Relaxed structures from a DFT study of an O vacancy in a stack of orthorhombic Hf0.5Zr0.5O2 between TiN(111) electrodes

They can include metastable forms and reference structures, such as a clean host or a free molecule. Learned potentials proposed many of the starting structures, and made any amorphous part.

A periodic cell (Hf36N60O143Ti80Zr36, net moment 1.3 μB), relaxed in r2SCAN:
355
Lattice="15.1531 0 0 0 10.5307 0 -2.4378 1.1262 24.9902" pbc="T T T"
Ti 8.75 0.143 0.001
Ti 11.778 0.076 0.001
Ti 1.1 2.747 0.046
Ti 4.085 2.838 0.028
Ti 10.156 2.759 0.02
Ti 1.098 8.017 0.045
Ti 4.101 8.102 0.022
Ti 10.234 8.083 -0.002
Ti 2.669 0.163 0.086
Ti 2.658 5.424 0.075
N 10.218 6.291 1.004
N 1.113 1.014 1.146
N 10.252 1.015 1.088
N 13.257 1.046 1.097
N 4.153 1.072 1.131
N 7.181 1.076 1.054
N 2.6 3.667 1.147
N 5.646 3.716 1.079
N 8.692 3.691 1.064
N 11.725 3.659 1.067
N 14.742 3.66 1.103
N 1.117 6.283 1.146
N 4.145 6.333 1.131
N 7.173 6.337 1.071
N 13.24 6.291 1.074
N 8.692 8.932 1.072
N 11.743 8.91 1.095
N 14.756 8.931 1.127
N 5.654 8.974 1.104
N 2.606 8.933 1.152
Ti 10.217 4.574 2.245
Ti 8.689 7.179 2.238
Ti 2.619 1.937 2.34
Ti 5.653 1.944 2.273
Ti 8.687 1.922 2.274
Ti 11.74 1.922 2.273
Ti 14.746 1.909 2.326
Ti 1.116 4.549 2.331
Ti 7.185 4.547 2.263
Ti 13.246 4.53 2.279
Ti 4.142 4.566 2.333
Ti 2.623 7.197 2.349
Ti 5.661 7.214 2.274
Ti 11.734 7.187 2.264
Ti 14.747 7.166 2.328
Ti 1.106 9.819 2.338
Ti 4.158 9.83 2.334
Ti 7.182 9.821 2.269
Ti 10.215 9.829 2.303
Ti 13.247 9.792 2.3
N 5.668 0.181 3.525
N 8.706 0.167 3.51
N 11.732 0.162 3.534
N 7.184 2.807 3.503
N 10.217 2.799 3.511
N 13.235 2.799 3.547
N 5.666 5.449 3.523
N 8.704 5.438 3.494
N 11.723 5.427 3.512
N 7.189 8.065 3.512
N 10.216 8.055 3.51
N 14.746 0.166 3.571
N 1.104 2.796 3.58
N 4.138 2.802 3.559
N 2.622 5.426 3.58
N 14.745 5.427 3.563
N 1.104 8.061 3.582
N 4.143 8.059 3.565
N 13.231 8.056 3.551
N 2.621 10.689 3.579
Ti 7.197 1.034 4.705
Ti 8.707 3.688 4.717
Ti 7.179 6.298 4.734
Ti 10.207 6.329 4.749
Ti 8.701 8.938 4.728
Ti 1.118 1.033 4.844
Ti 4.131 1.046 4.785
Ti 13.213 1.023 4.801
Ti 10.216 1.056 4.759
Ti -0.409 3.683 4.788
Ti 2.643 3.688 4.83
Ti 5.668 3.665 4.76
Ti 11.709 3.678 4.782
Ti 1.125 6.304 4.84
Ti 4.141 6.297 4.819
Ti 13.209 6.288 4.785
Ti -0.41 8.947 4.8
Ti 2.641 8.937 4.837
Ti 5.668 8.926 4.773
Ti 11.712 8.942 4.799
N 5.703 1.929 5.93
N 8.706 1.908 5.931
N 10.207 4.541 5.933
N 7.208 4.569 5.907
N 8.7 7.178 5.936
N 10.198 9.804 5.944
N 7.192 9.852 5.915
N -0.428 1.915 6.007
N 2.643 1.887 6.015
N 11.723 1.949 5.97
N 4.172 4.535 6.001
N 1.11 4.561 6.008
N 13.183 4.588 6.001
N -0.434 7.182 5.999
N 2.639 7.158 6.013
N 5.69 7.179 5.982
N 11.716 7.208 5.971
N 1.098 9.82 6.013
N 4.17 9.801 5.973
N 13.175 9.853 6.012
Ti 7.228 2.839 7.019
Ti 5.722 5.384 7.022
Ti 7.213 8.085 7.037
Ti 5.661 10.729 7.025
Ti 1.1 2.812 7.146
Ti 4.217 2.784 7.13
Ti 10.212 2.769 7.115
Ti 13.255 2.863 7.098
Ti -0.46 5.419 7.118
Ti 8.724 5.393 7.062
Ti 11.635 5.501 7.097
Ti 10.205 8.034 7.123
Ti 4.224 8.066 7.15
Ti 13.243 8.124 7.095
Ti -0.486 10.682 7.133
Ti 8.698 10.664 7.062
Ti 11.619 10.775 7.105
Ti 2.647 5.37 7.189
Ti 1.088 8.074 7.152
Ti 2.681 10.617 7.176
O 5.824 9.063 8.145
O 5.844 3.626 8.206
O 1.214 1.108 8.353
O -0.558 3.516 8.443
O 8.709 3.594 8.433
O 1.151 6.397 8.377
O -0.582 8.776 8.446
O 8.687 8.874 8.44
O 4.235 0.946 8.484
O 9.95 1.014 8.488
O 9.946 6.279 8.49
Zr 2.682 2.265 9.542
Zr 10.44 4.497 9.594
Zr 0.726 4.728 9.585
Zr 2.622 7.55 9.581
Zr 10.429 9.755 9.588
Zr 0.711 9.99 9.581
Zr 8.1 1.861 9.719
Zr 8.056 7.12 9.689
Zr 13.12 1.737 9.832
Zr 4.988 4.499 9.829
Zr 13.093 7.035 9.826
Zr 4.833 9.668 9.8
O 6.657 0.608 10.604
O 6.646 5.846 10.635
O 6.666 3.188 10.722
O 11.741 3.206 10.703
O 6.585 8.459 10.698
O 11.711 8.472 10.706
O 11.708 0.568 10.812
O 11.703 5.839 10.812
O 1.776 0.736 11.003
O 1.406 3.287 10.977
O -0.816 5.575 11.036
O 1.768 5.986 11.038
O 1.318 8.564 11.026
O 9.173 0.514 11.082
O 4.031 2.946 11.114
O 9.214 3.134 11.113
O 9.169 5.774 11.079
O 9.165 8.391 11.119
O -0.814 10.826 11.076
O 3.941 8.181 11.27
O -1.096 2.829 11.424
O 13.998 8.065 11.477
O 4.394 5.445 11.648
O 4.372 10.729 11.597
Hf 7.731 9.751 11.917
Hf 5.535 1.822 11.992
Hf 10.575 1.85 12.044
Hf 12.906 4.426 12.035
Hf 7.769 4.487 11.952
Hf 5.515 7.104 12.01
Hf 10.554 7.118 12.038
Hf 12.892 9.689 12.053
Hf 0.483 1.805 12.203
Hf 2.714 4.461 12.179
Hf 0.466 7.071 12.221
Hf 2.699 9.718 12.165
O 6.894 0.68 13.227
O 6.897 5.95 13.236
O 6.456 8.586 13.248
O 11.897 0.63 13.313
O 6.461 3.313 13.254
O 11.522 3.273 13.282
O 11.899 5.896 13.303
O 11.504 8.54 13.286
O 1.436 3.18 13.47
O 1.773 5.808 13.505
O 1.423 8.442 13.497
O 1.765 11.081 13.492
O 8.857 4 13.736
O 8.845 9.272 13.728
O 9.525 1.372 13.789
O 9.524 6.632 13.792
O -0.61 1.291 13.914
O 4.534 1.425 13.902
O -1.252 3.981 13.859
O 3.78 3.963 13.93
O -0.611 6.551 13.933
O 4.542 6.696 13.937
O 3.768 9.245 13.949
O -1.265 9.252 13.88
Zr 5.466 4.882 14.547
Zr 7.833 7.523 14.549
Zr 5.454 10.147 14.549
Zr 12.892 2.213 14.621
Zr 7.833 2.251 14.555
Zr 10.514 4.851 14.586
Zr 12.886 7.485 14.616
Zr 10.494 10.115 14.587
Zr 2.839 2.176 14.73
Zr 2.836 7.45 14.738
Zr 0.393 4.802 14.763
Zr 0.397 10.07 14.758
O 6.864 0.854 15.844
O 6.484 3.499 15.839
O 6.873 6.114 15.843
O 6.477 8.762 15.839
O 11.878 0.856 15.896
O 11.523 3.488 15.872
O 11.881 6.121 15.886
O 11.517 8.754 15.872
O 1.765 0.869 16.014
O 1.435 3.491 16.035
O 1.766 6.137 16.022
O 1.427 8.761 16.047
O 8.877 2.827 16.335
O 8.874 8.094 16.328
O -1.225 2.813 16.404
O 4.445 5.437 16.357
O 9.5 5.438 16.371
O -1.234 8.073 16.414
O 4.441 10.709 16.358
O 9.488 10.711 16.37
O 3.828 2.818 16.456
O -0.621 5.445 16.497
O 3.824 8.086 16.464
O -0.626 10.714 16.491
Hf 5.507 1.9 17.1
Hf 10.513 1.905 17.136
Hf 7.833 4.527 17.122
Hf 5.505 7.162 17.091
Hf 10.516 7.174 17.123
Hf 7.822 9.8 17.12
Hf 12.861 4.526 17.168
Hf 2.81 4.551 17.221
Hf 2.81 9.814 17.223
Hf 12.857 9.791 17.168
Hf 0.419 1.903 17.264
Hf 0.417 7.171 17.271
O 6.503 3.24 18.399
O 11.506 3.271 18.433
O 6.832 5.885 18.419
O 11.858 5.904 18.439
O 6.488 8.511 18.412
O 11.504 8.53 18.43
O 6.828 11.151 18.434
O 1.746 5.821 18.529
O 1.747 11.091 18.521
O 11.851 11.163 18.453
O 1.439 3.194 18.592
O 1.442 8.46 18.599
O 4.441 1.353 18.788
O 4.438 6.62 18.773
O 9.472 1.391 18.88
O -1.264 3.987 18.915
O 3.829 3.965 18.925
O 8.837 4 18.919
O 9.473 6.639 18.86
O 3.826 9.237 18.935
O -1.264 9.256 18.914
O 8.836 9.27 18.882
O -0.623 1.354 19.01
O -0.621 6.62 19.016
Zr 7.833 2.232 19.738
Zr 12.864 2.249 19.722
Zr 5.455 4.875 19.662
Zr 10.481 4.896 19.693
Zr 7.836 7.482 19.697
Zr 12.859 7.519 19.719
Zr 5.443 10.152 19.683
Zr 10.465 10.151 19.706
Zr 2.878 2.167 19.776
Zr 0.381 4.816 19.795
Zr 2.893 7.43 19.78
Zr 0.384 10.08 19.79
O 1.699 0.956 21.043
O 6.429 3.551 20.996
O 11.411 3.546 21.059
O 4.2 5.777 21.11
O 1.706 6.219 21.058
O 6.768 6.153 21.09
O 11.879 6.176 21.059
O 6.422 8.79 21.058
O 11.439 8.821 21.055
O 4.182 11.039 21.129
O 6.736 11.431 21.098
O 11.9 11.447 21.086
O 1.406 3.596 21.243
O 1.397 8.858 21.245
O 8.92 8.204 21.326
O -1.264 2.978 21.409
O 3.866 3.089 21.43
O 9.401 5.622 21.376
O -1.256 8.242 21.408
O 3.86 8.338 21.439
O 9.416 10.912 21.365
O 8.844 2.928 21.472
O -0.719 5.525 21.491
O -0.706 10.791 21.492
Hf 7.889 9.802 22.119
Hf 0.28 1.943 22.177
Hf 5.33 1.998 22.218
Hf 7.874 4.619 22.167
Hf 2.851 4.741 22.235
Hf 0.272 7.193 22.189
Hf 5.35 7.226 22.217
Hf 2.831 9.97 22.224
Hf 10.485 2.011 22.266
Hf 12.787 4.643 22.278
Hf 10.465 7.26 22.274
Hf 12.809 9.893 22.262
O 12.209 3.038 23.626
O 4.604 5.678 23.611
O 11.089 5.651 23.586
O 12.233 8.311 23.628
O 10.985 10.944 23.622
O 4.741 11.058 23.645
O 6.353 3.049 23.661
O 1.636 5.745 23.674
O 1.634 11.024 23.662
O 7.772 10.995 23.769
O 0.208 3.046 23.859
O 0.22 8.325 23.86
Ti 10.787 3.925 24.921
Ti 4.732 4.004 24.922
Ti 9.318 6.502 24.916
Ti 6.198 6.576 24.923
Ti 10.846 9.196 24.939
Ti 4.686 9.276 24.923
Ti 3.213 1.293 24.986
Ti 12.329 1.293 24.969
Ti 3.229 6.591 24.97
Ti 12.348 6.566 24.955

A periodic cell (Hf36N60O143Ti80Zr36, net moment 1.2 μB), relaxed in r2SCAN:
355
Lattice="15.1531 0 0 0 10.5307 0 -2.4378 1.1262 24.9902" pbc="T T T"
Ti 8.752 0.144 0.001
Ti 11.779 0.076 0.001
Ti 1.101 2.747 0.046
Ti 4.086 2.838 0.028
Ti 10.157 2.759 0.02
Ti 1.099 8.017 0.045
Ti 4.102 8.102 0.022
Ti 10.236 8.083 -0.001
Ti 2.671 0.164 0.087
Ti 2.66 5.424 0.075
N 10.219 6.291 1.003
N 1.115 1.014 1.146
N 10.253 1.015 1.088
N 13.258 1.046 1.097
N 4.154 1.072 1.131
N 7.182 1.077 1.054
N 2.602 3.667 1.147
N 5.647 3.716 1.079
N 8.693 3.691 1.064
N 11.726 3.66 1.067
N 14.743 3.661 1.103
N 1.118 6.283 1.146
N 4.146 6.333 1.131
N 7.174 6.337 1.07
N 13.241 6.291 1.074
N 8.693 8.932 1.072
N 11.744 8.91 1.096
N 14.757 8.931 1.127
N 5.655 8.974 1.103
N 2.607 8.933 1.152
Ti 10.218 4.575 2.245
Ti 8.69 7.179 2.237
Ti 2.621 1.937 2.34
Ti 5.654 1.944 2.273
Ti 8.688 1.923 2.274
Ti 11.741 1.922 2.273
Ti 14.747 1.909 2.326
Ti 1.117 4.55 2.331
Ti 7.186 4.548 2.262
Ti 13.247 4.53 2.279
Ti 4.143 4.567 2.333
Ti 2.624 7.198 2.349
Ti 5.663 7.214 2.274
Ti 11.735 7.187 2.264
Ti 14.748 7.166 2.329
Ti 1.107 9.819 2.338
Ti 4.16 9.831 2.334
Ti 7.183 9.821 2.268
Ti 10.216 9.829 2.303
Ti 13.248 9.793 2.3
N 5.669 0.182 3.525
N 8.707 0.168 3.509
N 11.733 0.162 3.534
N 7.185 2.807 3.503
N 10.219 2.8 3.511
N 13.236 2.799 3.547
N 5.666 5.449 3.523
N 8.705 5.438 3.494
N 11.725 5.428 3.512
N 7.19 8.066 3.511
N 10.217 8.055 3.51
N 14.747 0.166 3.571
N 1.105 2.796 3.58
N 4.139 2.802 3.559
N 2.623 5.426 3.581
N 14.745 5.428 3.563
N 1.106 8.062 3.582
N 4.144 8.06 3.565
N 13.232 8.057 3.551
N 2.623 10.689 3.579
Ti 7.198 1.033 4.706
Ti 8.708 3.689 4.716
Ti 7.18 6.299 4.733
Ti 10.208 6.33 4.748
Ti 8.702 8.938 4.727
Ti 1.119 1.033 4.844
Ti 4.133 1.047 4.786
Ti 13.214 1.023 4.8
Ti 10.217 1.057 4.759
Ti -0.408 3.684 4.788
Ti 2.644 3.688 4.831
Ti 5.669 3.666 4.76
Ti 11.71 3.678 4.783
Ti 1.127 6.304 4.839
Ti 4.142 6.298 4.818
Ti 13.21 6.288 4.785
Ti -0.409 8.948 4.8
Ti 2.642 8.937 4.837
Ti 5.669 8.927 4.772
Ti 11.713 8.943 4.799
N 5.704 1.93 5.931
N 8.707 1.909 5.931
N 10.208 4.541 5.933
N 7.209 4.57 5.906
N 8.701 7.178 5.935
N 10.199 9.804 5.944
N 7.193 9.853 5.914
N -0.428 1.915 6.007
N 2.645 1.888 6.016
N 11.723 1.949 5.97
N 4.173 4.536 6
N 1.111 4.561 6.008
N 13.184 4.588 6.002
N -0.433 7.183 5.999
N 2.64 7.159 6.013
N 5.691 7.18 5.98
N 11.717 7.208 5.971
N 1.099 9.821 6.013
N 4.171 9.801 5.974
N 13.175 9.853 6.011
Ti 7.229 2.841 7.019
Ti 5.723 5.386 7.021
Ti 7.215 8.089 7.033
Ti 5.664 10.728 7.026
Ti 1.101 2.813 7.146
Ti 4.218 2.785 7.133
Ti 10.213 2.77 7.116
Ti 13.257 2.862 7.099
Ti -0.459 5.42 7.117
Ti 8.725 5.394 7.059
Ti 11.638 5.5 7.098
Ti 10.205 8.035 7.123
Ti 4.226 8.066 7.149
Ti 13.243 8.124 7.096
Ti -0.485 10.682 7.132
Ti 8.699 10.664 7.062
Ti 11.62 10.775 7.105
Ti 2.647 5.371 7.187
Ti 1.089 8.075 7.151
Ti 2.683 10.618 7.176
O 5.827 9.06 8.147
O 5.846 3.632 8.205
O 1.214 1.108 8.353
O -0.556 3.517 8.442
O 8.709 3.595 8.434
O 1.153 6.397 8.376
O -0.58 8.777 8.444
O 8.685 8.871 8.438
O 4.237 0.944 8.486
O 9.951 1.013 8.487
O 9.937 6.28 8.492
Zr 2.68 2.267 9.543
Zr 10.441 4.497 9.592
Zr 0.728 4.728 9.585
Zr 2.621 7.55 9.581
Zr 10.428 9.753 9.587
Zr 0.712 9.989 9.581
Zr 8.098 1.86 9.72
Zr 8.052 7.119 9.697
Zr 13.117 1.736 9.832
Zr 4.976 4.492 9.828
Zr 13.09 7.029 9.824
Zr 4.83 9.669 9.798
O 6.656 0.606 10.605
O 6.644 5.843 10.629
O 6.662 3.185 10.722
O 11.739 3.204 10.703
O 6.587 8.456 10.698
O 11.709 8.469 10.706
O 11.706 0.566 10.812
O 11.699 5.837 10.815
O 1.775 0.735 11.005
O 1.4 3.286 10.978
O -0.818 5.572 11.035
O 1.766 5.986 11.039
O 1.316 8.564 11.027
O 9.171 0.513 11.083
O 4.026 2.941 11.12
O 9.211 3.134 11.115
O 9.165 5.776 11.077
O 9.164 8.39 11.116
O -0.815 10.824 11.076
O 3.94 8.178 11.27
O -1.1 2.826 11.427
O 13.995 8.061 11.477
O 4.395 5.441 11.649
O 4.373 10.724 11.599
Hf 7.73 9.751 11.918
Hf 5.533 1.82 11.993
Hf 10.574 1.849 12.045
Hf 12.904 4.424 12.035
Hf 7.765 4.484 11.951
Hf 5.512 7.101 12.009
Hf 10.554 7.116 12.04
Hf 12.891 9.687 12.052
Hf 0.481 1.804 12.204
Hf 2.712 4.459 12.178
Hf 0.464 7.07 12.221
Hf 2.698 9.716 12.165
O 6.892 0.678 13.228
O 6.896 5.949 13.234
O 6.453 8.585 13.247
O 11.895 0.628 13.312
O 6.459 3.312 13.254
O 11.52 3.272 13.282
O 11.897 5.895 13.304
O 11.502 8.539 13.286
O 1.433 3.178 13.471
O 1.771 5.806 13.505
O 1.422 8.441 13.497
O 1.763 11.079 13.493
O 8.854 4 13.736
O 8.844 9.271 13.727
O 9.524 1.371 13.79
O 9.522 6.631 13.792
O -0.612 1.289 13.916
O 4.532 1.423 13.904
O -1.255 3.98 13.86
O 3.777 3.961 13.932
O -0.613 6.549 13.933
O 4.54 6.695 13.936
O 3.766 9.243 13.95
O -1.266 9.25 13.879
Zr 5.463 4.881 14.546
Zr 7.831 7.521 14.549
Zr 5.452 10.146 14.549
Zr 7.831 2.25 14.555
Zr 12.89 2.212 14.621
Zr 10.511 4.85 14.586
Zr 12.884 7.484 14.616
Zr 10.493 10.114 14.587
Zr 2.837 2.175 14.731
Zr 2.834 7.448 14.738
Zr 0.392 4.801 14.763
Zr 0.395 10.069 14.758
O 6.862 0.852 15.844
O 6.482 3.498 15.839
O 6.871 6.113 15.842
O 6.475 8.76 15.839
O 11.876 0.855 15.895
O 11.521 3.487 15.873
O 11.879 6.12 15.886
O 11.515 8.753 15.872
O 1.763 0.867 16.014
O 1.433 3.49 16.035
O 1.764 6.136 16.022
O 1.425 8.759 16.047
O 8.876 2.826 16.335
O 8.872 8.093 16.328
O -1.227 2.811 16.405
O 4.443 5.436 16.357
O 9.498 5.438 16.371
O -1.235 8.072 16.413
O 4.44 10.708 16.358
O 9.487 10.71 16.369
O 3.826 2.816 16.456
O -0.623 5.444 16.497
O 3.822 8.085 16.464
O -0.628 10.713 16.492
Hf 5.505 1.899 17.1
Hf 10.511 1.904 17.136
Hf 7.831 4.526 17.122
Hf 5.503 7.161 17.091
Hf 10.514 7.173 17.123
Hf 7.82 9.798 17.12
Hf 2.808 4.55 17.221
Hf 12.859 4.524 17.168
Hf 2.808 9.813 17.223
Hf 12.855 9.79 17.168
Hf 0.417 1.902 17.264
Hf 0.415 7.17 17.271
O 6.502 3.239 18.399
O 11.504 3.27 18.434
O 6.83 5.883 18.418
O 11.857 5.902 18.439
O 6.486 8.509 18.411
O 11.502 8.529 18.43
O 6.827 11.15 18.435
O 1.744 5.82 18.529
O 1.745 11.09 18.521
O 11.849 11.162 18.453
O 1.437 3.193 18.592
O 1.44 8.459 18.598
O 4.439 1.352 18.788
O 4.436 6.618 18.773
O 9.471 1.389 18.88
O -1.266 3.986 18.914
O 3.827 3.964 18.924
O 8.835 3.999 18.918
O 9.471 6.638 18.86
O 3.824 9.236 18.935
O -1.265 9.254 18.914
O 8.835 9.269 18.881
O -0.625 1.353 19.009
O -0.623 6.619 19.016
Zr 7.832 2.231 19.738
Zr 12.863 2.248 19.722
Zr 5.454 4.874 19.662
Zr 10.479 4.895 19.693
Zr 7.834 7.481 19.697
Zr 12.858 7.518 19.719
Zr 5.441 10.151 19.683
Zr 10.464 10.15 19.706
Zr 2.876 2.166 19.776
Zr 0.379 4.815 19.795
Zr 2.891 7.429 19.78
Zr 0.382 10.079 19.79
O 1.697 0.955 21.043
O 6.427 3.551 20.995
O 11.41 3.546 21.06
O 4.199 5.776 21.11
O 1.704 6.218 21.058
O 6.767 6.152 21.09
O 11.877 6.176 21.059
O 6.421 8.789 21.058
O 11.438 8.82 21.056
O 4.181 11.038 21.13
O 6.735 11.43 21.099
O 11.899 11.446 21.086
O 1.405 3.595 21.243
O 1.396 8.857 21.245
O 8.918 8.204 21.326
O -1.265 2.977 21.409
O 3.865 3.088 21.43
O 9.399 5.621 21.376
O -1.257 8.241 21.408
O 3.858 8.336 21.439
O 9.415 10.911 21.365
O 8.842 2.927 21.472
O -0.721 5.524 21.491
O -0.707 10.791 21.492
Hf 7.888 9.801 22.119
Hf 0.279 1.942 22.177
Hf 5.329 1.998 22.219
Hf 7.872 4.618 22.167
Hf 2.849 4.74 22.235
Hf 0.27 7.193 22.189
Hf 5.349 7.226 22.216
Hf 2.83 9.969 22.224
Hf 10.483 2.01 22.265
Hf 12.786 4.642 22.279
Hf 10.463 7.259 22.273
Hf 12.808 9.893 22.262
O 12.21 3.038 23.627
O 4.604 5.678 23.611
O 11.089 5.65 23.586
O 12.234 8.311 23.628
O 10.986 10.943 23.622
O 4.743 11.059 23.646
O 6.354 3.05 23.66
O 1.636 5.745 23.674
O 1.634 11.024 23.662
O 7.774 10.995 23.769
O 0.208 3.046 23.859
O 0.221 8.325 23.859
Ti 10.788 3.924 24.921
Ti 4.733 4.004 24.922
Ti 9.319 6.503 24.916
Ti 6.199 6.576 24.923
Ti 10.848 9.196 24.939
Ti 4.687 9.277 24.923
Ti 3.214 1.294 24.986
Ti 12.33 1.294 24.969
Ti 3.23 6.591 24.97
Ti 12.349 6.567 24.955
